Relaxed structures: Ga3Al on amorphous ZrO2

The learned potential PET-MAD made the oxide and the electrode by melting and quenching. DFT then relaxed the atoms toward forces of 0.1 eV/Å.

A periodic stack of oxide and electrode (Al17Ga49O84Zr42), relaxed in r2SCAN:
192
Lattice="10.5 0 0 0 10.5 0 0 0 26.5623" pbc="T T T"
O 6.461 5.366 0.04
Zr 3.64 9.502 0.008
Zr 3.218 2.583 0.169
Zr 0.909 6.016 0.295
Zr 9.856 2.402 0.92
O 7.703 7.767 0.863
Zr 9.135 9.367 0.887
Zr 6.534 1.234 0.961
O 0.103 7.776 1.042
O 0.307 4.266 1.107
O 3.354 0.578 1.276
O 5.03 2.893 1.258
O 4.841 8.243 1.337
O 0.044 0.434 1.439
O 7.781 2.96 1.46
O 7.31 10.056 1.777
Zr 6.566 4.596 1.911
O 4.641 5.662 1.872
O 2.382 2.75 2.12
O 2.359 8.869 2.11
O 1.887 6.089 2.164
Zr 1.766 0.295 2.591
Zr 6.747 8.25 2.597
Zr 3.586 7.263 2.753
O 7.396 6.197 2.94
O 5.681 1.128 2.998
O 10.182 2.654 2.988
O 9.038 8.529 2.981
Zr 1.12 4.231 3.131
Zr 0.533 7.7 3.089
Zr 4.165 2.62 3.318
O 10.214 5.777 3.457
O 5.817 3.955 3.729
O 5.126 7.735 3.928
O 0.638 9.713 3.902
O 8.378 0.858 4.051
O 2.869 1.071 4.16
O 3.01 4.228 4.159
O 2.221 7.408 4.336
Zr 8.607 6.255 4.634
O 7.171 9.106 4.596
Zr 6.438 0.77 4.808
Zr 9.4 2.512 4.904
Zr 9.327 9.719 4.899
O 0.679 3.626 5.109
O 8.423 4.366 5.127
O 10.104 7.668 5.236
O 4.833 2.228 5.311
O 6.726 6.223 5.636
Zr 6.226 4.118 5.713
O 10.078 0.917 5.941
O 7.339 2.297 5.896
Zr 5.704 8.053 5.919
O 5.104 10.081 5.877
Zr 3.384 0.722 6.143
Zr 2.484 4.102 6.139
Zr 1.785 7.647 6.278
O 3.858 7.436 6.533
O 2.219 9.662 6.514
O 4.495 4.681 6.683
O 1.699 5.724 6.849
O 2.407 2.29 7.041
Ga 8.396 8.998 7.659
Ga 9.567 0.903 7.893
Ga 4.458 6.195 7.966
Ga 7.476 2.265 8.1
Ga 6.636 7.455 8.635
Ga 5.152 1.381 8.724
Ga 1.426 1.581 8.681
Ga 10.492 8.129 8.726
Ga 2.023 9.621 8.709
Ga 7.144 4.733 8.934
Ga 4.467 9.229 9.38
Al 6.992 10.143 9.579
Ga 0.677 6.045 9.973
Ga 0.663 3.409 10.111
Ga 3.349 6.131 10.203
Ga 9.676 10.03 10.374
Ga 3.513 1.7 10.644
Ga 6.592 2.169 10.943
Al 7.429 6.709 10.916
Ga 8.961 4.613 11.011
Al 5.489 4.742 10.99
Ga 9.223 1.906 11.39
Ga 2.907 3.98 11.558
Ga 9.814 7.729 11.596
Ga 5.035 7.984 11.717
Ga 2.755 10.04 11.763
Ga 2.038 7.651 11.896
Al 7.572 9.151 12.072
Al 1.321 1.864 12.278
Ga 5.3 3.116 13.068
Al 6.404 5.747 13.336
Ga 9.11 4.736 13.529
Ga 8.469 1.691 13.884
Ga 2.275 4.087 13.948
Ga 4.214 10.222 14.001
Ga 0.239 7.988 14.127
Ga 2.58 6.78 14.288
Ga 1.411 10.456 14.279
Al 8.105 7.563 14.477
Ga 7.023 10.004 14.526
Ga 5.187 7.758 14.652
Al 0.307 2.457 15.015
Al 5.652 1.662 15.209
Ga 7.319 3.747 15.215
Ga 4.563 4.905 15.223
Ga 0.418 5.444 15.237
Ga 3.027 1.978 15.415
Ga 9.482 10.101 15.466
Ga 2.924 8.813 15.982
Ga 8.631 7.411 17.016
Al 5.332 7.737 17.319
Ga 6.949 5.35 17.378
Ga 1.116 1.932 17.548
Ga 9.178 2.749 17.453
Al 9.804 5.187 17.586
Ga 1.796 4.684 17.871
Ga 10.201 10.085 17.913
Al 6.218 2.809 17.982
Al 4.406 5.011 18.017
Ga 2.936 7.312 18.062
Ga 2.487 10.119 18.238
Al 5.258 0.074 18.342
Al 3.467 2.258 18.339
Al 0.468 7.554 18.345
Ga 8.013 0.808 18.559
Al 7.35 8.785 18.605
O 6.505 3.212 19.755
O 4.548 5.251 19.895
O 5.291 0.171 20.192
O 0.434 7.467 20.192
O 3.272 2.146 20.286
Zr 6.458 6.272 20.32
O 7.044 8.275 20.326
O 8.265 5.29 20.367
O 7.979 1.293 20.61
O 1.735 5.001 20.68
Zr 10.265 5.596 20.724
Zr 4.856 3.351 20.93
Zr 3.104 6.596 20.938
O 10.158 3.438 20.989
Zr 0.532 9.424 20.958
Zr 8.081 3.265 21.114
Zr 3.493 0.052 21.232
O 1.242 0.787 21.302
O 2.623 8.753 21.314
Zr 7.003 10.19 21.352
Zr 1.591 2.896 21.49
O 9.062 9.493 21.498
O 5.013 7.07 21.611
O 6.311 4.654 21.887
O 3.399 4.02 22.204
O 5.66 2.283 22.519
O 9.934 5.892 22.605
O 5.24 9.883 22.611
O 3.107 1.056 22.992
O 2.78 6.627 22.99
O 0.514 8.718 23.025
O 8.337 3.206 23.143
O 7.556 0.233 23.361
O 1.224 3.248 23.486
Zr 5.259 7.896 23.484
O 7.336 8.006 23.522
Zr 9.063 9.25 23.544
Zr 6.113 4.054 23.889
O 10.058 0.555 24.088
Zr 2.811 4.672 24.052
Zr 4.987 1.044 24.162
Zr 9.644 4.789 24.261
O 7.632 5.344 24.287
O 4.758 5.604 24.29
Zr 1.891 7.938 24.329
O 3.712 8.889 24.372
Zr 1.519 0.988 24.501
Zr 8.416 1.702 24.585
O 4.168 3.103 24.687
O 1.142 5.847 24.755
O 6.517 2.317 25.091
O 3.392 0.909 25.448
O 9.466 3.157 25.53
O 5.665 7.624 25.481
O 9.046 8.686 25.488
O 1.594 9.668 25.471
Zr 7.676 7.013 25.58
O 9.471 5.964 25.904
O 5.541 0.087 26.09
O 1.276 2.109 26.152
O 2.946 4.688 26.262
O 2.765 7.361 26.256
O 8.465 0.885 26.529
Zr 4.557 6.176 26.462

A periodic stack of oxide and electrode (Al17Ga49O84Zr42), relaxed in r2SCAN:
192
Lattice="10.5 0 0 0 10.5 0 0 0 27.3534" pbc="T T T"
O 5.894 9.699 0.002
Zr 7.162 0.89 0.093
Zr 7.225 5.362 0.137
O 8.585 7.078 0.309
Zr 2.155 3.291 0.407
O 8.375 9.696 0.361
O 2.853 1.381 0.737
O 5.389 1.483 0.984
Zr 9.369 3.099 1.164
O 0.609 4.597 1.319
O 0.561 2.075 1.393
O 3.417 6.774 1.48
O 0.54 7.202 1.618
Zr 9.5 8.7 1.667
O 7.831 1.843 1.786
O 3.538 3.693 1.895
O 8.484 4.802 1.907
Zr 2.546 8.676 1.855
O 0.868 9.763 1.923
O 6.038 5.21 1.958
O 4.014 10.047 2.356
Zr 4.128 1.749 2.518
Zr 4.196 5.452 2.877
O 8.338 7.624 2.999
Zr 0.472 0.94 3.111
Zr 0.494 5.766 3.134
O 9.229 10.175 3.153
Zr 7.495 5.763 3.405
O 9.566 2.412 3.538
O 6.643 9.92 3.588
O 2.408 1.428 3.723
Zr 7.682 1.221 3.802
O 2.913 8.259 3.81
O 5.649 1.955 3.872
O 2.229 5.537 3.94
O 5.443 6.919 3.852
Zr 4.856 9.131 4.189
O 9.592 5.006 4.422
O 0.27 7.382 4.449
O 4.152 4.163 4.525
Zr 7.975 8.76 4.819
O 6.555 4.792 4.858
O 0.394 0.998 5.242
O 7.659 2.52 5.403
O 7.827 6.74 5.359
O 3.946 10.375 5.384
O 8.417 0.082 5.538
Zr 1.967 7.797 5.548
Zr 5.702 3.153 5.632
Zr 9.777 3.002 5.665
O 6.121 8.566 5.742
Zr 2.465 1.125 5.818
O 1.369 3.323 5.803
Zr 5.748 6.473 5.98
O 3.717 6.792 5.98
Zr 2.864 4.643 6.062
Zr 9.704 6.308 6.195
O 1.512 9.593 6.365
O 3.838 2.519 6.499
O 1.243 6.099 6.515
O 9.413 8.381 6.458
Zr 10.039 10.29 6.777
O 5.074 4.757 6.93
O 9.232 4.504 6.976
O 9.605 1.795 7.306
Ga 4.141 2.35 8.737
Ga 8.495 4.529 8.919
Ga 6.783 10.266 8.907
Al 9.237 1.783 9.05
Ga 5.596 4.963 9.063
Ga 5.919 7.673 9.104
Ga 4.172 10.032 9.051
Ga 1.748 1.398 9.21
Ga 6.687 2.461 9.332
Ga 8.431 7.151 9.279
Ga 1.539 9.284 9.3
Ga 0.644 6.562 9.438
Ga 3.343 7.24 9.412
Ga 2.866 4.597 9.478
Ga 9.374 9.66 9.611
Ga 0.446 3.682 9.826
Al 7.14 0.031 11.534
Ga 3.074 0.603 11.456
Ga 7.203 7.047 11.742
Al 6.637 2.726 12.012
Ga 2.855 5.38 12.089
Ga 9.253 8.868 12.131
Ga 3.174 8.435 12.171
Ga 1.106 2.278 12.392
Ga 0.168 4.829 12.366
Ga 5.352 5.169 12.386
Ga 0.845 7.339 12.488
Ga 9.088 1.595 12.683
Ga 4.049 2.577 12.713
Ga 8.117 4.789 12.686
Ga 0.956 10.103 12.672
Ga 5.597 8.783 12.759
Al 5.899 0.824 13.904
Ga 2.209 4.104 14.462
Al 8.247 8.987 14.598
Ga 2.055 7.78 15.023
Al 4.073 9.476 15.041
Ga 7.951 6.226 15.085
Ga 5.221 4.066 15.207
Ga 1.595 0.022 15.279
Ga 10.311 4.767 15.327
Al 3.616 1.708 15.466
Al 10.416 2.113 15.487
Ga 7.964 0.911 15.603
Al 7.834 3.606 15.645
Ga 6.055 7.863 15.627
Ga 3.993 6.285 15.672
Ga 10.167 7.483 15.674
Al 9.966 10.115 16.807
Al 5.574 0.306 16.915
Al 2.458 3.912 17.048
Al 2.643 6.657 18.022
Ga 6.737 4.479 18.062
Ga 8.757 5.921 18.055
Ga 0.758 2.122 18.292
Ga 5.247 6.995 18.324
Ga 7.862 0.254 18.378
Ga 3.644 1.833 18.363
Ga 0.146 7.753 18.358
Ga 3.833 9.413 18.495
Ga 8.791 2.787 18.642
Al 0.512 4.832 18.669
Al 7.659 8.211 18.691
Ga 1.289 10.165 18.826
Al 4.23 4.47 18.995
Al 6.173 2.144 19.114
O 0.795 4.803 20.449
O 4.453 9.668 20.424
O 7.823 8.188 20.535
O 3.775 4.342 20.818
O 6.027 2.392 20.907
Zr 2.441 6.008 21.004
O 8.949 3.223 21.308
Zr 9.751 8.156 21.329
Zr 6.018 8.784 21.343
O 1.302 7.827 21.351
Zr 2.76 9.348 21.631
O 9.674 10.079 21.725
Zr 4.121 2.539 21.777
O 3.793 7.351 21.782
O 2.78 1.012 21.997
O 9.29 6.186 22.106
Zr 10.34 4.375 22.192
Zr 7.371 2.843 22.456
O 6.984 10.125 22.541
O 6.347 7.196 22.701
O 1.808 5.395 22.825
O 4.507 9.348 22.94
O 5.487 1.884 23.324
O 6.368 4.393 23.302
O 1.68 9.617 23.409
O 0.719 3.037 23.531
Zr 7.782 5.977 23.543
O 3.327 3.153 23.586
O 9.557 8.284 23.573
Zr 8.991 10.31 23.571
Zr 4.518 7.246 23.73
O 8.871 4.209 23.8
Zr 1.933 1.125 23.911
O 8.205 1.725 23.89
Zr 5.734 10.431 24.199
O 0.002 0.793 24.632
Zr 0.835 7.923 24.614
Zr 2.175 4.587 24.759
O 4.274 5.48 24.857
O 2.796 7.489 24.878
Zr 5.14 3.317 25.007
O 0.429 5.908 25.006
O 3.429 0.52 25.1
Zr 9.657 2.809 25.116
O 7.564 9.813 25.092
O 5.341 8.424 25.153
O 7.606 6.578 25.356
O 5.762 1.32 25.822
O 0.973 3.262 26.019
O 3.524 3.322 26.177
O 6.457 3.966 26.343
O 0.311 8.088 26.442
Zr 7.16 8.328 26.498
Zr 3.796 6.947 26.749
O 8.803 1.977 26.773
O 9.176 4.505 26.795
O 2.237 5.524 26.788
Zr 4.148 0.285 27.028
Zr 0.067 6.068 27.085
O 5.779 6.829 27.22
O 3.234 8.872 27.27

A periodic stack of oxide and electrode (Al17Ga49O84Zr42), relaxed in r2SCAN:
192
Lattice="10.5 0 0 0 10.5 0 0 0 26.9784" pbc="T T T"
Zr 3.427 4.258 0.129
O 5.185 5.456 0.133
O 9.037 3.298 0.279
Zr 7.028 2.288 0.377
O 1.244 8.297 0.429
O 9.242 9.144 0.636
O 0.373 0.922 0.743
O 5.621 0.276 0.99
O 2.438 5.776 1.036
O 7.496 6.094 1.09
O 2.953 10.417 1.209
O 7.976 0.734 1.398
O 10.188 5.98 1.499
O 0.873 3.478 1.638
Zr 5.525 6.819 1.583
O 4.162 8.254 1.735
O 6.863 8.46 1.869
Zr 2.092 1.7 2.072
O 6.917 3.306 2.154
O 3.568 3.687 2.219
Zr 9.292 3.985 2.226
Zr 2.088 8.688 2.248
Zr 9.591 0.123 2.292
Zr 8.711 7.288 2.347
Zr 5.028 9.975 2.843
Zr 1.883 4.962 2.939
O 1.228 0.053 3.017
O 10.244 8.577 3.027
O 3.886 1.268 3.108
O 9.583 2.163 3.142
Zr 5.292 2.791 3.272
O 8.349 5.416 3.319
O 1.986 6.966 3.448
O 5.446 6.215 3.457
O 6.228 1.026 3.812
O 3.372 9.375 3.872
O 0.077 4.516 3.997
O 1.789 2.385 4.116
O 8.683 10.3 4.124
O 8.26 7.527 4.475
O 5.932 9.08 4.646
Zr 2.291 0.308 4.932
O 2.717 4.982 4.861
Zr 10.398 2.512 5.055
O 5.269 3.511 5.06
Zr 6.052 7.09 5.073
Zr 9.078 5.599 5.179
Zr 9.976 8.951 5.202
Zr 7.154 0.034 5.352
O 0.26 0.578 5.517
Zr 2.229 6.985 5.542
O 1.555 8.927 5.628
O 0.074 6.878 5.659
O 8.709 3.604 5.771
O 7.122 5.65 6.031
O 3.413 1.421 6.089
O 4.28 7.178 6.14
Zr 3.157 3.397 6.153
O 8.498 9.408 6.529
O 1.104 3.206 6.577
O 6.943 1.554 6.72
Zr 6.691 3.681 6.656
O 4.705 3.838 7.447
Al 4.239 7.253 8.004
Al 0.974 3.299 8.374
Al 7.209 1.253 8.521
Al 1.949 5.91 8.483
Ga 8.648 9.403 8.576
Ga 6.426 6.229 8.968
Ga 5.991 9.216 8.996
Al 4.123 4.155 9.12
Ga 0.085 7.709 9.108
Ga 3.383 9.526 9.109
Ga 0.887 10.156 9.168
Ga 9.701 1.687 9.258
Ga 9.81 5.098 9.307
Ga 2.674 1.676 9.464
Al 7.356 3.789 9.516
Ga 5.175 1.572 10.003
Al 8.28 7.254 10.598
Ga 2.885 5.781 10.928
Ga 5.58 5.047 11.322
Ga 3.011 8.499 11.523
Ga 6.059 8.786 11.563
Ga 9.186 1.475 11.763
Ga 1.448 2.238 11.826
Ga 0.425 4.744 11.767
Ga 0.345 7.821 11.844
Ga 8.304 4.638 11.853
Ga 6.681 1.119 12.164
Ga 1.01 10.28 12.222
Ga 8.589 9.38 12.328
Ga 3.903 0.925 12.457
Al 2.534 4.515 13.225
Ga 8.467 6.79 13.381
Ga 4.631 8.505 13.599
Ga 9.224 2.977 13.795
Ga 5.178 4.536 13.786
Al 0.604 6.248 14.185
Ga 6.077 1.684 14.672
Ga 3.38 2.483 14.805
Ga 3.406 6.524 14.811
Ga 0.822 0.77 14.892
Ga 6.387 6.761 14.881
Ga 1.413 8.686 14.902
Ga 9.247 9.546 14.997
Ga 0.843 3.398 15.223
Ga 7.336 3.959 15.157
Ga 6.615 9.604 15.221
Ga 3.601 10.241 15.243
Al 9.805 5.559 16.358
Ga 8.179 1.246 16.699
Ga 5.598 2.779 17.233
Al 3.584 7.412 17.308
Al 6.251 7.418 17.411
Al 7.252 4.958 17.529
Ga 10.09 9.037 17.506
Ga 0.704 1.362 17.631
Ga 3.787 4.799 17.613
Ga 4.761 9.788 17.633
Ga 1.264 3.877 17.814
Al 1.118 6.688 18.033
Ga 3.44 1.628 18.082
Al 2.021 9.526 18.263
Ga 7.394 9.59 18.31
Ga 8.674 6.976 18.579
Al 9.448 4.332 18.957
Al 7.362 2.652 19.114
Ga 9.216 0.788 19.208
O 1.282 6.487 19.805
O 2.069 9.642 20.105
O 4.076 1.559 20.234
O 3.854 4.715 20.209
Zr 4.139 10.021 20.491
O 6.755 3.277 20.679
O 9.438 4.532 20.828
Zr 3.038 6.437 20.845
O 4.37 7.914 21.048
Zr 4.7 3.231 21.167
Zr 7.776 9.615 21.235
Zr 10.313 6.557 21.287
O 9.537 8.459 21.333
O 6.683 6.176 21.395
Zr 0.494 9.939 21.368
O 5.861 10.251 21.541
O 1.057 1.471 21.746
Zr 0.153 3.225 22.062
O 1.232 4.98 22.107
O 1.511 7.692 22.119
Zr 7.644 4.67 22.197
O 8.89 0.275 22.385
O 3.406 10.346 22.518
O 3.75 5.855 22.711
O 3.518 2.908 22.832
Zr 5.538 6.939 22.831
O 5.867 3.958 22.891
O 9.13 6.21 22.89
O 8.948 3.044 23.118
O 6.973 8.574 23.085
O 0.897 9.967 23.326
Zr 2.162 1.152 23.611
Zr 5.237 10.117 23.609
O 6.488 1.313 23.662
O 1.178 3.015 23.903
Zr 2.398 4.743 23.897
Zr 2.199 8.349 23.948
O 4.263 8.274 23.865
Zr 8.503 1.171 24.116
O 6.898 6.032 24.115
Zr 8.576 7.633 24.405
Zr 5.3 2.885 24.49
O 4.035 1.199 24.598
O 2.145 6.541 24.887
O 8.812 9.643 24.97
O 3.928 4.27 25.114
O 0.184 7.997 25.071
O 10.378 1.258 25.199
O 2.242 10.071 25.367
O 6.948 3.615 25.595
O 5.48 9.834 25.653
O 9.244 6.013 25.763
O 7.593 0.982 25.96
O 1.38 4.485 26.036
O 7.236 7.745 25.985
Zr 7.271 5.554 26.146
Zr 0.137 9.803 26.118
Zr 0.411 2.723 26.544
Zr 4.034 0.506 26.605
Zr 0.68 6.453 26.581
O 5.021 2.429 26.729
Zr 7.24 9.648 26.918
O 2.494 2.263 26.956

A periodic stack of oxide and electrode (Al17Ga49O84Zr42), relaxed in r2SCAN:
192
Lattice="10.5 0 0 0 10.5 0 0 0 26.5465" pbc="T T T"
O 5.734 4.104 0.116
Zr 0.326 7.471 0.055
Zr 7.004 8.92 0.072
O 7.902 0.259 0.202
Zr 6.462 1.991 0.247
O 8.354 3.309 0.199
Zr 7.522 5.561 0.175
Zr 3.7 10.212 0.447
Zr 3.905 5.344 0.508
O 2.087 6.207 0.772
O 10.144 1.534 1.018
O 7.995 7.489 1.218
O 0.174 4.008 1.356
O 10.279 9.299 1.357
O 2.341 0.97 1.452
O 4.844 1.329 1.593
O 5.511 9.221 1.628
O 3.003 3.963 1.652
O 2.916 8.845 1.659
O 4.953 6.279 1.944
O 10.462 6.756 1.988
O 7.674 4.841 2.08
O 7.211 1.97 2.193
Zr 8.926 3.087 2.224
Zr 0.663 0.33 2.508
Zr 1.307 5.253 2.481
Zr 3.373 2.31 2.851
Zr 4.13 8.02 2.982
Zr 9.117 7.981 2.981
Zr 6.249 0.303 3.063
O 8.004 9.74 3.153
Zr 6.235 5.281 3.419
O 9.763 1.579 3.511
O 2.512 6.626 3.555
O 4.852 3.775 3.7
O 9.862 4.192 3.776
O 1.821 1.448 3.921
O 7.613 6.845 3.984
O 0.022 9.419 4.024
O 4.587 1.194 4.209
O 2.093 3.997 4.153
O 5.447 9.179 4.252
O 2.909 9.053 4.379
O 5.023 6.535 4.63
O 10.134 6.864 4.647
O 7.12 1.131 4.814
O 7.265 4.154 4.782
Zr 0.419 2.742 4.906
Zr 8.894 0.154 5.031
Zr 1.389 7.88 5.099
Zr 3.435 5.243 5.182
Zr 8.917 5.367 5.402
Zr 5.731 2.71 5.47
Zr 6.609 7.862 5.65
Zr 4.102 10.116 5.712
O 8.162 9.03 5.888
O 10.131 1.331 6.054
O 2.317 6.484 6.178
O 4.459 4.015 6.313
O 10.386 4.215 6.256
O 7.403 6.284 6.578
O 4.782 1.263 6.746
O 5.197 8.817 6.783
Ga 1.565 9.486 7.476
Ga 7.438 2.755 7.862
Ga 10.243 4.838 8.116
Ga 7.703 5.51 8.374
Ga 0.558 7.247 8.426
Al 5.188 1.324 8.487
Ga 5.458 9.034 8.809
Ga 9.677 9.496 8.84
Ga 7.504 0.264 9.175
Ga 3.123 7.606 9.185
Ga 3.103 10.367 9.249
Ga 5.756 3.891 9.533
Ga 0.62 0.972 9.688
Al 9.141 2.807 9.727
Al 1.177 3.829 9.936
Ga 3.579 5.197 10.15
Ga 6.814 7.223 10.095
Ga 3.327 2.321 10.273
Ga 9.506 7.446 10.567
Al 1.454 6.813 11.347
Ga 2.838 9.052 11.441
Ga 6.547 0.645 11.621
Ga 7.391 3.328 11.649
Al 9.828 4.928 11.559
Ga 0.215 9.608 11.635
Ga 5.901 5.567 11.853
Ga 5.39 8.594 12.104
Ga 8.017 9.063 12.067
Ga 3.958 0.803 12.232
Ga 10.395 2.047 12.179
Al 3.407 5.179 12.87
Ga 8.209 5.533 13.495
Ga 0.818 5.73 13.647
Ga 7.076 1.872 13.843
Al 3.163 9.006 13.973
Ga 9.854 9.863 14.043
Ga 5.51 5.837 14.427
Ga 1.867 3.36 14.544
Ga 4.633 3.239 14.638
Ga 4.794 0.544 14.837
Ga 1.757 0.68 14.838
Ga 9.638 1.794 14.813
Ga 5.613 8.359 14.775
Ga 8.418 7.73 14.895
Ga 0.864 8.016 14.914
Ga 7.229 3.929 15.367
Al 2.957 6.412 15.365
Al 7.486 10.273 15.355
Ga 9.904 4.351 15.548
Al 3.881 8.592 16.919
Ga 2.679 3.901 17.067
Al 4.443 2.009 17.218
Ga 9.421 1.864 17.412
Ga 1.357 8.033 17.393
Ga 2.502 0.305 17.528
Al 5.548 4.578 17.473
Ga 8.267 7.349 17.472
Ga 8.395 4.584 17.83
Ga 7.915 10.045 17.825
Ga 0.011 10.123 18.035
Al 6.956 2.273 18.145
Ga 3.201 6.22 18.11
Al 5.743 7.247 18.174
Al 0.508 3.67 18.307
Al 5.406 10.249 18.365
Al 10.385 6.372 18.564
O 6.974 2.251 20.009
O 5.457 7.387 19.981
O 0.734 3.104 20.08
O 0.239 9.993 20.135
O 5.476 10.297 20.223
O 2.779 1.376 20.4
O 7.755 5.833 20.419
O 0 6.752 20.412
Zr 7.538 0.356 20.598
Zr 6.796 4.113 20.725
O 4.757 4.448 20.696
O 2.852 8.354 20.7
Zr 3.883 6.522 21.028
Zr 0.732 1.258 21.069
Zr 0.124 4.787 21.074
Zr 7.074 7.386 21.242
Zr 0.84 8.462 21.164
Zr 3.728 10.239 21.289
Zr 3.285 3.153 21.363
O 2.28 5.075 21.426
O 8.208 9.075 21.435
O 9.218 1.332 21.519
O 8.851 4.071 21.93
O 1.821 10.19 22.318
O 5.533 6.593 22.403
O 6.85 0.636 22.544
O 1.51 2.547 22.522
O 4.085 1.463 22.601
O 6.469 3.426 22.607
O 0.321 5.512 23.005
O 3.087 7.159 23.018
O 0.116 8.526 23.048
O 4.478 9.338 22.983
O 8.13 7.052 23.056
Zr 8.237 2.205 23.164
O 3.62 3.891 23.274
Zr 8.664 9.069 23.545
Zr 8.954 5.391 23.836
Zr 2.199 5.46 23.8
Zr 5.359 0.462 24.03
O 9.089 0.457 24.176
Zr 2.186 8.898 24.162
Zr 2.516 2.127 24.323
O 9.412 3.377 24.325
Zr 5.099 7.513 24.278
Zr 5.452 3.888 24.378
O 6.641 9.057 24.393
O 6.779 2.098 24.721
O 7.152 5.019 24.691
O 3.124 0.227 24.893
O 1.435 6.994 24.948
O 4.181 5.613 24.986
O 4.379 2.369 25.245
O 1.747 3.951 25.216
O 0.779 1.528 25.281
O 3.798 8.419 25.475
O 9.071 8.603 25.542
O 9.469 5.827 25.824
O 1.081 9.329 25.791
O 5.54 0.118 26.042
O 6.21 7.051 25.986
Zr 9.899 0.066 26.098
Zr 10.464 3.215 26.06
